Relaxed structures from a DFT study of an O vacancy in a stack of monoclinic HfO2(010) between TiN(001) electrodes

They can include metastable forms and reference structures, such as a clean host or a free molecule. Learned potentials proposed many of the starting structures, and made any amorphous part.

A periodic cell (Hf56N60O111Ti60), relaxed in r2SCAN:
287
Lattice="10.59 0 0 3.6134 10.0883 0 0.1023 0.1834 29.9502" pbc="T T T"
Ti 7.396 0.634 0.048
Ti 3.312 1.359 0.026
N 10.082 4.452 -0.001
Ti 8.046 4.872 0.025
N 5.978 5.277 0.025
Ti 3.912 5.781 0
N 12.439 6.13 0.027
Ti 6.299 7.383 0.026
Ti 8.672 9.07 0.011
N 6.598 9.452 0.021
N 9.435 0.217 0.068
N 5.329 1.062 0.068
Ti 9.719 2.335 0.073
Ti 5.724 3.15 0.055
Ti 1.499 4.085 0.068
N 10.731 8.637 0.069
Ti 4.497 9.812 0.07
Ti 12.719 8.221 0.17
N 7.401 0.65 2.139
N 3.29 1.478 2.087
Ti 1.234 1.899 2.097
N 9.769 2.34 2.119
Ti 7.718 2.763 2.127
N 5.662 3.169 2.112
Ti 3.606 3.6 2.07
N 1.547 4.003 2.116
Ti 10.09 4.45 2.116
N 8.03 4.857 2.105
Ti 5.976 5.276 2.114
N 3.919 5.688 2.103
Ti 12.445 6.09 2.143
N 10.395 6.535 2.129
Ti 8.339 6.953 2.117
N 6.294 7.361 2.105
Ti 4.248 7.77 2.1
N 12.761 8.211 2.137
N 8.647 9.048 2.132
Ti 6.609 9.456 2.13
N 4.536 9.883 2.118
Ti 9.451 0.249 2.157
Ti 5.341 1.055 2.155
Ti 10.681 8.628 2.171
N 9.461 0.223 4.238
N 5.351 1.065 4.241
Ti 3.293 1.488 4.213
N 1.242 1.9 4.202
Ti 9.776 2.33 4.221
N 7.72 2.751 4.235
Ti 5.661 3.179 4.214
N 3.609 3.579 4.219
Ti 1.556 4.008 4.219
N 10.088 4.429 4.249
Ti 8.034 4.853 4.248
N 5.977 5.261 4.232
Ti 3.926 5.673 4.247
Ti 6.288 7.354 4.244
N 4.234 7.779 4.219
N 6.599 9.464 4.237
Ti 4.539 9.877 4.218
Ti 7.413 0.648 4.262
N 12.457 6.103 4.254
Ti 10.397 6.528 4.281
N 8.347 6.946 4.251
Ti 12.765 8.204 4.253
N 10.71 8.633 4.272
Ti 8.661 9.033 4.263
Ti 9.48 0.225 6.329
Ti 5.356 1.077 6.325
N 3.3 1.476 6.323
Ti 1.257 1.908 6.29
N 9.78 2.321 6.329
Ti 7.711 2.755 6.338
Ti 3.611 3.559 6.348
N 1.561 3.996 6.346
N 3.924 5.667 6.348
N 6.293 7.351 6.338
Ti 4.24 7.765 6.332
N 12.776 8.207 6.347
N 4.549 9.879 6.317
N 7.418 0.65 6.368
N 5.663 3.163 6.38
Ti 10.096 4.42 6.398
N 8.032 4.841 6.359
Ti 5.976 5.248 6.354
Ti 12.458 6.096 6.384
N 10.41 6.524 6.364
Ti 8.361 6.936 6.399
Ti 10.707 8.631 6.399
N 8.662 9.054 6.355
Ti 6.608 9.46 6.359
Ti 7.434 0.762 8.425
Ti 3.286 1.486 8.397
N 1.255 1.893 8.359
Ti 9.825 2.257 8.386
Ti 1.579 3.936 8.398
Ti 7.973 4.747 8.411
Ti 3.937 5.646 8.402
Ti 10.461 6.506 8.393
Ti 6.225 7.324 8.383
N 4.244 7.762 8.423
Ti 12.855 8.251 8.392
Ti 8.661 9.151 8.377
Ti 4.536 9.897 8.372
N 9.495 0.221 8.477
N 5.366 1.069 8.454
N 7.719 2.749 8.455
Ti 5.637 3.124 8.546
N 3.58 3.541 8.507
N 8.385 6.939 8.541
N 6.607 9.434 8.528
N 10.094 4.408 8.587
N 5.974 5.25 8.55
N 12.478 6.113 8.578
N 10.709 8.654 8.566
O 3.208 1.345 10.439
O 7.764 0.62 10.55
O 9.981 2.23 10.487
O 3.851 5.419 10.537
O 6.429 7.302 10.517
O 4.54 9.855 10.452
O 5.389 3.363 10.6
O 8.032 4.914 10.589
O 12.686 8.309 10.59
O 1.535 4.158 10.726
O 10.492 6.536 10.692
Hf 8.4 6.896 10.692
Hf 10.696 8.939 10.739
O 8.626 8.974 10.691
Hf 6.458 9.491 10.718
Hf 10.034 4.134 10.78
Hf 12.657 6.255 10.873
Hf 9.748 0.321 11.18
Hf 3.482 3.159 11.193
Hf 5.794 5.298 11.253
O 4.425 1.876 12.635
O 5.106 6.655 12.555
O 9.812 4.159 12.818
O 12.642 6.145 12.85
O 8.519 6.799 12.832
O 10.967 9.013 12.81
O 6.307 9.302 12.785
O 9.352 1.398 12.923
O 6.76 4.382 12.883
O 3.34 9.156 12.88
O 1.899 2.039 13.11
Hf 5.465 3.105 13.842
Hf 4.788 8.076 13.788
Hf 3.338 0.76 13.933
Hf 10.766 2.659 13.899
Hf 9.803 7.888 14.028
Hf 8.273 5.041 14.145
Hf 2.932 5.219 14.328
Hf 12.626 9.976 14.302
O 5.276 1.244 14.854
O 9.974 6.144 14.906
O 4.506 6.299 15.009
O 10.561 1.101 15.144
O 1.492 3.838 15.197
O 8.568 8.827 15.241
O 6.841 3.818 15.338
O 5.895 8.917 15.346
O 9.436 3.711 15.371
O 4.195 3.762 15.366
O 11.189 8.779 15.388
O 3.26 8.732 15.451
O 7.98 1.199 15.591
O 7.289 6.286 15.564
O 2.702 1.288 15.738
O 12.566 6.215 15.815
Hf 6.282 0.209 16.282
Hf 10.863 5.126 16.422
Hf 5.601 5.224 16.39
Hf 4.684 10.179 16.502
Hf 8.124 2.871 16.82
Hf 7.287 8.001 16.753
Hf 2.843 2.94 16.888
Hf 12.566 7.934 16.916
O 6.368 1.867 17.481
O 5.603 6.923 17.5
O 10.831 6.869 17.527
O 1.126 1.875 17.565
O 8.7 9.355 17.803
O 4.29 4.325 17.879
O 6.931 4.304 17.944
O 9.565 4.276 17.883
O 1.629 4.311 17.952
O 3.42 9.331 17.95
O 11.347 9.338 17.994
O 6.08 9.356 17.97
O 9.032 1.824 18.317
O 3.764 1.877 18.334
O 8.203 6.91 18.283
O 2.921 6.893 18.381
Hf 5.514 2.931 18.997
Hf 10.767 2.91 19.017
Hf 4.668 7.934 19.022
Hf 9.92 7.969 18.965
Hf 3.755 0.123 19.417
Hf 8.211 5.167 19.412
Hf 12.629 10.196 19.445
Hf 2.931 5.156 19.452
O 5.502 1.185 20.101
O 10.752 1.182 20.104
O 4.67 6.199 20.097
O 9.94 6.23 20.097
O 1.497 3.776 20.456
O 6.802 3.766 20.464
O 5.928 8.83 20.463
O 8.577 8.836 20.535
O 11.215 8.811 20.503
O 4.157 3.773 20.572
O 9.424 3.771 20.554
O 3.287 8.817 20.562
O 2.85 1.168 20.903
O 7.28 6.224 20.883
O 12.622 6.215 20.949
O 8.129 1.169 20.961
Hf 6.397 0.143 21.6
Hf 1.09 0.168 21.573
Hf 5.597 5.151 21.593
Hf 10.866 5.169 21.558
Hf 2.88 2.863 22.04
Hf 7.29 7.934 21.987
Hf 12.602 7.958 22.02
Hf 8.206 2.873 22.097
O 1.142 1.88 22.684
O 10.907 6.85 22.743
O 5.557 6.899 22.696
O 6.443 1.815 22.82
O 9.598 4.361 23.03
O 1.735 4.275 23.094
O 4.309 4.295 23.107
O 6.931 4.266 23.098
O 11.385 9.324 23.122
O 3.427 9.415 23.051
O 6.105 9.358 23.073
O 8.71 9.36 23.088
O 8.23 6.879 23.432
O 9.257 1.846 23.537
O 3.724 1.847 23.604
O 2.933 6.98 23.589
Hf 4.692 8.121 24.148
Hf 10.874 3.056 24.199
Hf 9.925 7.922 24.162
Hf 5.457 2.913 24.265
Hf 2.994 5.224 24.536
Hf 8.172 5.16 24.584
Hf 7.333 10.087 24.623
Hf 12.603 10.117 24.642
O 5.191 1.26 25.525
O 11.862 4.809 25.466
O 4.731 6.572 25.525
O 0.915 1.851 25.632
O 9.37 3.783 25.629
O 6.798 3.926 25.599
O 9.616 6.358 25.576
O 8.547 8.73 25.6
O 11.139 8.891 25.57
O 5.856 9.065 25.615
O 4.139 3.979 25.723
O 3.291 8.88 25.689
O 7.959 1.361 25.756
Hf 9.995 10.16 26.624
Hf 6.034 5.431 26.911
Hf 10.533 4.856 27.041
Hf 7.921 2.861 27.21
Hf 8.501 7.265 27.229
Hf 4.576 8.132 27.194
Hf 1.172 1.818 27.615
O 8.136 5.06 27.735
O 3.198 1.804 27.798
Hf 3.729 3.733 27.769
O 6.445 7.357 27.754
O 9.887 2.789 27.884
O 5.848 3.502 27.887
O 1.652 4.023 27.882
O 4.133 5.918 27.856
O 10.394 6.641 27.931
O 4.514 9.979 27.942
O 8.921 9.147 27.991
O 7.353 1.069 28.057
N 4.302 7.977 29.78
N 1.306 2.048 29.893
N 7.825 2.958 29.904
N 3.708 3.773 29.891
Ti 10.518 6.736 29.941
N 8.438 7.138 29.882

A periodic cell (Hf56N60O111Ti60), relaxed in HSE06:
287
Lattice="10.59 0 0 3.6134 10.0883 0 0.1023 0.1834 29.9502" pbc="T T T"
N 10.074 4.465 0.028
Ti 3.918 5.813 0.028
Ti 10.401 6.562 0.004
Ti 8.672 9.066 0.026
N 9.428 0.223 0.095
Ti 7.379 0.651 0.074
N 5.315 1.069 0.092
Ti 3.314 1.351 0.062
Ti 9.696 2.338 0.109
Ti 5.728 3.167 0.082
Ti 1.486 4.117 0.104
Ti 8.043 4.88 0.062
N 5.97 5.284 0.067
N 12.427 6.141 0.051
Ti 6.287 7.394 0.067
N 10.722 8.64 0.104
N 6.593 9.464 0.051
Ti 4.479 9.794 0.097
Ti 12.709 8.225 0.212
N 7.393 0.656 2.145
N 3.281 1.486 2.094
Ti 1.232 1.912 2.116
N 9.76 2.35 2.128
Ti 7.706 2.784 2.137
N 5.652 3.181 2.129
Ti 3.596 3.62 2.08
N 1.538 4.01 2.126
Ti 10.086 4.465 2.13
N 8.019 4.869 2.123
Ti 5.971 5.292 2.133
N 3.911 5.698 2.116
N 10.386 6.545 2.139
Ti 8.326 6.964 2.135
N 6.287 7.367 2.131
Ti 4.248 7.777 2.097
N 8.636 9.057 2.143
N 4.526 9.893 2.128
Ti 9.438 0.263 2.176
Ti 5.323 1.056 2.174
Ti 12.43 6.09 2.16
N 12.749 8.222 2.156
Ti 10.659 8.628 2.189
Ti 6.61 9.456 2.155
N 9.454 0.235 4.232
N 5.342 1.075 4.233
Ti 3.279 1.507 4.195
N 1.234 1.911 4.201
Ti 9.764 2.333 4.21
N 7.715 2.757 4.228
Ti 5.655 3.199 4.236
N 3.597 3.591 4.204
Ti 1.547 4.026 4.2
N 10.077 4.438 4.246
N 5.964 5.273 4.229
N 12.448 6.114 4.25
N 4.225 7.79 4.228
N 6.587 9.475 4.239
Ti 4.513 9.878 4.227
Ti 7.419 0.664 4.258
Ti 8.018 4.856 4.257
Ti 3.918 5.689 4.259
Ti 10.387 6.537 4.309
N 8.334 6.958 4.255
Ti 6.267 7.351 4.26
Ti 12.761 8.22 4.25
N 10.698 8.645 4.265
Ti 8.656 9.041 4.282
Ti 9.476 0.234 6.304
N 7.411 0.656 6.348
Ti 5.333 1.046 6.292
N 3.287 1.486 6.322
Ti 1.246 1.924 6.26
N 9.777 2.332 6.31
Ti 7.73 2.757 6.31
N 5.652 3.174 6.329
Ti 3.571 3.574 6.312
N 1.542 4.011 6.325
N 8.019 4.854 6.348
Ti 5.972 5.296 6.345
N 3.91 5.681 6.332
N 10.394 6.541 6.346
N 6.28 7.37 6.338
Ti 4.23 7.781 6.334
N 12.765 8.22 6.332
N 8.65 9.055 6.342
Ti 6.601 9.466 6.344
N 4.542 9.892 6.313
Ti 10.092 4.445 6.381
Ti 12.436 6.109 6.36
Ti 8.352 6.961 6.396
Ti 10.687 8.637 6.381
N 1.25 1.92 8.335
Ti 5.625 3.117 8.309
Ti 8.631 9.193 8.345
Ti 7.444 0.785 8.38
N 5.358 1.085 8.418
Ti 3.276 1.551 8.4
Ti 9.818 2.26 8.354
N 7.705 2.76 8.423
N 3.59 3.547 8.448
Ti 1.587 3.93 8.378
Ti 7.922 4.737 8.38
Ti 3.92 5.613 8.36
Ti 10.451 6.505 8.351
Ti 6.185 7.327 8.377
N 4.23 7.771 8.424
Ti 12.873 8.289 8.357
Ti 4.535 9.931 8.357
N 9.489 0.235 8.454
N 12.464 6.136 8.526
N 8.373 6.949 8.523
N 10.688 8.667 8.527
N 6.6 9.46 8.53
N 10.063 4.426 8.552
N 5.943 5.228 8.589
O 9.964 2.242 10.443
O 4.543 9.906 10.435
O 7.753 0.627 10.504
O 3.182 1.422 10.453
O 12.04 4.231 10.543
O 3.773 5.275 10.527
O 6.432 7.36 10.488
O 12.676 8.325 10.531
O 7.992 4.935 10.553
O 10.476 6.573 10.648
Hf 9.983 4.145 10.748
Hf 8.369 6.91 10.665
Hf 10.68 8.944 10.685
O 8.613 9 10.658
Hf 12.64 6.278 10.849
Hf 6.462 9.557 10.769
Hf 9.729 0.327 11.143
Hf 5.694 5.336 11.243
Hf 3.21 3.18 11.449
O 5.268 3.303 11.401
O 4.941 6.762 12.367
O 10.979 9.009 12.75
O 9.611 4.185 12.773
O 12.586 6.151 12.809
O 8.555 6.876 12.816
O 3.314 9.146 12.844
O 6.288 9.306 12.809
O 9.402 1.426 12.888
O 3.893 1.79 12.963
O 1.755 3.305 12.956
O 6.633 4.678 12.956
Hf 5.375 3.097 13.605
Hf 4.74 8.032 13.763
Hf 10.676 2.817 13.915
Hf 9.91 7.849 13.989
Hf 8.208 5.083 14.134
Hf 2.785 4.965 14.199
Hf 3.714 0.294 14.277
Hf 12.706 10.011 14.28
O 5.531 1.172 14.776
O 9.974 6.127 14.913
O 4.466 6.203 14.862
O 10.758 1.07 14.969
O 8.586 8.831 15.163
O 6.799 3.786 15.277
O 5.955 8.875 15.328
O 4.154 3.69 15.357
O 9.408 3.728 15.351
O 1.422 3.756 15.382
O 3.31 8.74 15.434
O 11.254 8.773 15.351
O 7.262 6.277 15.57
O 2.801 1.225 15.738
O 8.14 1.169 15.675
O 12.585 6.156 15.797
Hf 6.419 0.182 16.324
Hf 5.518 5.185 16.269
Hf 10.867 5.142 16.46
Hf 4.718 10.173 16.473
Hf 8.108 2.9 16.811
Hf 7.279 7.918 16.793
Hf 2.852 2.934 16.872
Hf 12.611 7.877 16.874
O 1.135 1.836 17.548
O 6.398 1.844 17.477
O 5.577 6.894 17.457
O 10.856 6.88 17.529
O 8.729 9.31 17.768
O 4.279 4.301 17.862
O 6.92 4.284 17.943
O 9.56 4.262 17.882
O 3.445 9.311 17.925
O 1.623 4.283 18.002
O 6.101 9.314 17.962
O 11.376 9.319 17.971
O 9.038 1.837 18.326
O 3.782 1.857 18.333
O 8.214 6.881 18.298
O 2.932 6.876 18.383
Hf 5.515 2.923 18.982
Hf 10.778 2.887 19.011
Hf 4.675 7.911 19.01
Hf 9.935 7.956 18.975
Hf 8.21 5.132 19.416
Hf 7.383 10.205 19.409
Hf 12.65 10.192 19.423
Hf 2.939 5.137 19.457
O 5.516 1.168 20.09
O 10.767 1.163 20.098
O 4.679 6.182 20.099
O 9.943 6.21 20.096
O 1.502 3.756 20.485
O 6.806 3.751 20.47
O 5.938 8.817 20.458
O 8.588 8.828 20.529
O 11.226 8.808 20.489
O 4.165 3.76 20.572
O 9.432 3.758 20.555
O 3.295 8.807 20.552
O 2.86 1.149 20.905
O 7.285 6.202 20.887
O 12.622 6.198 20.949
O 8.145 1.151 20.965
Hf 1.102 0.15 21.57
Hf 6.412 0.138 21.597
Hf 5.605 5.136 21.598
Hf 10.871 5.156 21.562
Hf 2.88 2.846 22.043
Hf 7.297 7.914 21.982
Hf 12.61 7.943 22.013
Hf 8.214 2.855 22.102
O 1.157 1.854 22.699
O 10.922 6.837 22.747
O 5.576 6.881 22.704
O 6.459 1.801 22.826
O 9.606 4.334 23.034
O 3.434 9.391 23.045
O 1.741 4.25 23.119
O 6.938 4.245 23.112
O 4.315 4.274 23.113
O 6.114 9.334 23.073
O 8.721 9.34 23.086
O 11.392 9.302 23.119
O 8.247 6.865 23.434
O 3.743 1.832 23.608
O 9.268 1.83 23.555
O 2.95 6.963 23.583
Hf 4.697 8.107 24.147
Hf 10.879 3.038 24.213
Hf 9.932 7.909 24.165
Hf 5.462 2.901 24.276
Hf 3 5.214 24.545
Hf 8.174 5.154 24.598
Hf 7.351 10.072 24.615
Hf 12.601 10.104 24.645
O 5.199 1.244 25.533
O 11.879 4.829 25.492
O 4.722 6.583 25.548
O 9.379 3.785 25.645
O 6.808 3.909 25.619
O 9.616 6.353 25.592
O 8.563 8.729 25.61
O 11.14 8.888 25.571
O 5.865 9.059 25.614
O 0.94 1.894 25.678
O 4.153 3.987 25.744
O 3.305 8.889 25.684
O 7.976 1.339 25.792
Hf 10.002 10.152 26.64
Hf 6.034 5.427 26.918
Hf 10.538 4.859 27.05
Hf 7.922 2.861 27.236
Hf 8.494 7.259 27.237
Hf 4.602 8.152 27.189
Hf 1.171 1.833 27.667
Hf 3.723 3.755 27.807
O 8.127 5.059 27.76
O 6.444 7.355 27.774
O 3.195 1.826 27.857
O 9.883 2.801 27.915
O 5.843 3.52 27.92
O 1.646 4.034 27.918
O 4.145 5.923 27.887
O 10.379 6.638 27.959
O 8.925 9.139 28.013
O 4.52 9.984 27.967
O 7.335 1.076 28.084
N 4.292 7.988 29.806
N 1.294 2.055 29.925
N 7.817 2.966 29.924
N 3.699 3.787 29.92
N 8.434 7.145 29.918

A periodic cell (Hf56N60O111Ti60), relaxed in HSE06:
287
Lattice="10.59 0 0 3.6134 10.0883 0 0.1023 0.1834 29.9502" pbc="T T T"
N 10.081 4.459 0.019
Ti 3.927 5.809 0.027
Ti 10.409 6.552 0.008
Ti 8.679 9.064 0.039
N 6.599 9.459 0.05
N 9.435 0.215 0.098
Ti 7.392 0.635 0.067
N 5.322 1.06 0.095
Ti 3.321 1.34 0.055
Ti 9.7 2.334 0.113
Ti 5.739 3.159 0.093
Ti 1.492 4.107 0.108
Ti 8.054 4.878 0.062
N 5.977 5.28 0.063
N 12.437 6.133 0.053
Ti 6.294 7.382 0.068
N 10.733 8.634 0.102
Ti 4.492 9.79 0.099
Ti 12.717 8.22 0.213
N 7.402 0.649 2.146
N 3.292 1.478 2.092
Ti 1.243 1.904 2.118
N 9.771 2.342 2.131
Ti 7.717 2.768 2.139
N 5.661 3.171 2.123
Ti 3.602 3.611 2.08
N 1.548 4 2.132
Ti 10.099 4.455 2.123
N 8.03 4.858 2.122
Ti 5.979 5.276 2.138
N 3.922 5.687 2.116
N 10.398 6.535 2.141
Ti 8.338 6.956 2.138
N 6.298 7.358 2.128
Ti 4.257 7.768 2.097
N 8.646 9.048 2.143
N 4.535 9.885 2.129
Ti 9.446 0.256 2.178
Ti 5.336 1.051 2.18
Ti 12.442 6.079 2.16
N 12.759 8.214 2.158
Ti 10.669 8.621 2.19
Ti 6.621 9.448 2.156
N 9.463 0.223 4.233
N 5.354 1.064 4.238
Ti 3.288 1.496 4.215
N 1.244 1.899 4.201
Ti 9.778 2.328 4.208
N 7.725 2.748 4.236
Ti 5.671 3.194 4.202
N 3.613 3.577 4.215
Ti 1.553 4.016 4.201
N 5.979 5.26 4.229
N 4.236 7.777 4.224
N 6.6 9.465 4.234
Ti 4.521 9.866 4.224
Ti 7.435 0.655 4.277
N 10.091 4.427 4.25
Ti 8.041 4.846 4.26
Ti 3.929 5.676 4.265
N 12.461 6.103 4.253
Ti 10.401 6.519 4.305
N 8.348 6.945 4.252
Ti 6.278 7.339 4.253
Ti 12.77 8.204 4.255
N 10.711 8.635 4.269
Ti 8.671 9.02 4.263
Ti 9.483 0.223 6.307
Ti 5.354 1.072 6.293
N 3.302 1.474 6.311
Ti 1.27 1.919 6.258
N 9.785 2.319 6.315
Ti 7.712 2.754 6.324
Ti 3.608 3.56 6.334
N 1.567 3.991 6.326
N 8.036 4.838 6.345
Ti 5.981 5.25 6.335
N 3.925 5.667 6.334
N 10.411 6.523 6.344
N 6.296 7.345 6.324
Ti 4.245 7.754 6.327
N 12.778 8.206 6.332
N 8.666 9.052 6.338
Ti 6.626 9.451 6.339
N 4.555 9.877 6.304
N 7.422 0.644 6.356
N 5.666 3.162 6.365
Ti 10.111 4.423 6.398
Ti 12.451 6.088 6.371
Ti 8.37 6.937 6.387
Ti 10.693 8.622 6.386
N 1.26 1.897 8.329
Ti 6.212 7.323 8.349
Ti 8.661 9.163 8.344
Ti 4.539 9.903 8.337
N 9.497 0.217 8.45
Ti 7.443 0.777 8.383
N 5.374 1.058 8.424
Ti 3.294 1.493 8.367
Ti 9.842 2.235 8.357
N 7.725 2.744 8.434
Ti 1.585 3.912 8.369
Ti 7.957 4.72 8.374
Ti 3.951 5.624 8.366
Ti 10.47 6.495 8.352
N 4.246 7.759 8.409
Ti 12.884 8.27 8.356
Ti 5.63 3.122 8.517
N 3.578 3.537 8.496
N 5.978 5.249 8.519
N 8.396 6.934 8.513
N 10.71 8.646 8.536
N 6.615 9.429 8.503
N 10.098 4.402 8.566
N 12.481 6.109 8.55
O 3.212 1.343 10.403
O 4.547 9.857 10.416
O 7.78 0.608 10.519
O 9.983 2.221 10.453
O 3.864 5.421 10.508
O 6.437 7.297 10.485
O 5.401 3.365 10.559
O 8.036 4.912 10.559
Hf 8.407 6.888 10.644
O 12.688 8.304 10.559
Hf 10.036 4.124 10.749
O 1.541 4.154 10.688
O 10.497 6.532 10.66
Hf 10.702 8.934 10.704
O 8.629 8.965 10.651
Hf 6.462 9.488 10.691
Hf 12.662 6.248 10.833
Hf 3.501 3.16 11.148
Hf 9.757 0.315 11.158
Hf 5.8 5.299 11.241
O 5.148 6.663 12.547
O 4.412 1.89 12.619
O 9.808 4.148 12.796
O 12.659 6.117 12.812
O 8.528 6.795 12.81
O 10.949 8.994 12.78
O 6.308 9.32 12.765
O 9.368 1.388 12.906
O 6.762 4.364 12.866
O 3.339 9.146 12.872
O 1.884 2.047 13.119
Hf 5.456 3.11 13.834
Hf 4.795 8.074 13.776
Hf 3.318 0.778 13.919
Hf 10.752 2.663 13.898
Hf 9.799 7.887 14.014
Hf 8.27 5.047 14.124
Hf 2.919 5.217 14.316
Hf 12.633 9.981 14.294
O 5.257 1.245 14.839
O 9.961 6.144 14.897
O 4.492 6.299 14.994
O 10.546 1.105 15.147
O 1.48 3.845 15.198
O 8.577 8.82 15.248
O 6.83 3.827 15.328
O 5.891 8.925 15.335
O 9.422 3.72 15.361
O 4.182 3.769 15.359
O 11.188 8.791 15.37
O 3.257 8.742 15.451
O 7.96 1.205 15.573
O 7.275 6.289 15.553
O 2.686 1.291 15.734
O 12.55 6.222 15.798
Hf 6.273 0.212 16.271
Hf 10.855 5.134 16.418
Hf 5.594 5.231 16.381
Hf 4.681 10.182 16.5
Hf 7.284 8 16.748
Hf 8.114 2.869 16.811
Hf 2.834 2.938 16.889
Hf 12.561 7.933 16.91
O 6.367 1.865 17.478
O 5.603 6.923 17.497
O 10.832 6.87 17.526
O 1.128 1.873 17.573
O 8.696 9.354 17.805
O 4.286 4.318 17.878
O 6.927 4.298 17.939
O 9.56 4.271 17.879
O 1.623 4.307 17.952
O 3.417 9.327 17.952
O 6.076 9.349 17.968
O 11.347 9.329 17.993
O 9.031 1.826 18.311
O 3.766 1.877 18.331
O 8.206 6.911 18.277
O 2.925 6.891 18.372
Hf 5.508 2.929 18.996
Hf 10.758 2.91 19.018
Hf 4.662 7.933 19.023
Hf 9.914 7.969 18.965
Hf 3.751 0.127 19.418
Hf 8.207 5.17 19.41
Hf 12.625 10.2 19.445
Hf 2.927 5.16 19.453
O 5.489 1.188 20.109
O 10.737 1.187 20.115
O 4.657 6.201 20.107
O 9.927 6.232 20.102
O 1.489 3.784 20.461
O 6.794 3.774 20.466
O 5.923 8.837 20.466
O 8.571 8.844 20.538
O 11.209 8.822 20.504
O 4.15 3.78 20.578
O 9.416 3.78 20.556
O 3.28 8.823 20.563
O 2.837 1.172 20.904
O 7.268 6.225 20.881
O 12.607 6.218 20.945
O 8.12 1.174 20.965
Hf 6.396 0.149 21.606
Hf 1.086 0.171 21.578
Hf 5.595 5.151 21.6
Hf 10.859 5.173 21.564
Hf 2.874 2.862 22.049
Hf 7.286 7.929 21.991
Hf 12.597 7.955 22.023
Hf 8.204 2.872 22.109
O 1.147 1.875 22.702
O 5.565 6.895 22.708
O 6.451 1.815 22.834
O 10.911 6.849 22.752
O 9.601 4.347 23.037
O 1.734 4.269 23.112
O 4.309 4.287 23.119
O 6.931 4.262 23.112
O 11.381 9.317 23.127
O 3.423 9.406 23.053
O 6.102 9.351 23.079
O 8.709 9.352 23.095
O 8.238 6.876 23.438
O 3.735 1.844 23.608
O 9.258 1.844 23.558
O 2.941 6.974 23.588
Hf 10.875 3.054 24.22
Hf 9.922 7.92 24.173
Hf 4.687 8.119 24.154
Hf 5.456 2.912 24.283
Hf 2.997 5.225 24.55
Hf 8.169 5.165 24.604
Hf 7.341 10.084 24.623
Hf 12.594 10.116 24.652
O 5.188 1.254 25.537
O 11.872 4.824 25.489
O 9.375 3.792 25.649
O 6.805 3.916 25.62
O 9.614 6.362 25.594
O 4.714 6.589 25.552
O 8.554 8.738 25.615
O 11.133 8.898 25.576
O 5.86 9.064 25.62
O 0.935 1.896 25.676
O 4.148 3.993 25.747
O 3.299 8.897 25.691
O 7.966 1.35 25.794
Hf 9.993 10.159 26.644
Hf 6.035 5.429 26.925
Hf 10.538 4.857 27.059
Hf 7.921 2.865 27.24
Hf 8.497 7.262 27.244
Hf 4.599 8.152 27.195
Hf 1.172 1.832 27.666
Hf 3.727 3.749 27.811
O 8.13 5.059 27.762
O 6.445 7.356 27.777
O 3.199 1.819 27.856
O 9.886 2.797 27.914
O 5.847 3.516 27.919
O 1.651 4.028 27.915
O 4.146 5.919 27.89
O 10.384 6.637 27.959
O 8.929 9.137 28.017
O 4.522 9.983 27.97
O 7.34 1.075 28.087
N 4.298 7.982 29.805
N 1.305 2.049 29.926
N 7.825 2.959 29.925
N 3.707 3.779 29.921
N 8.442 7.136 29.917
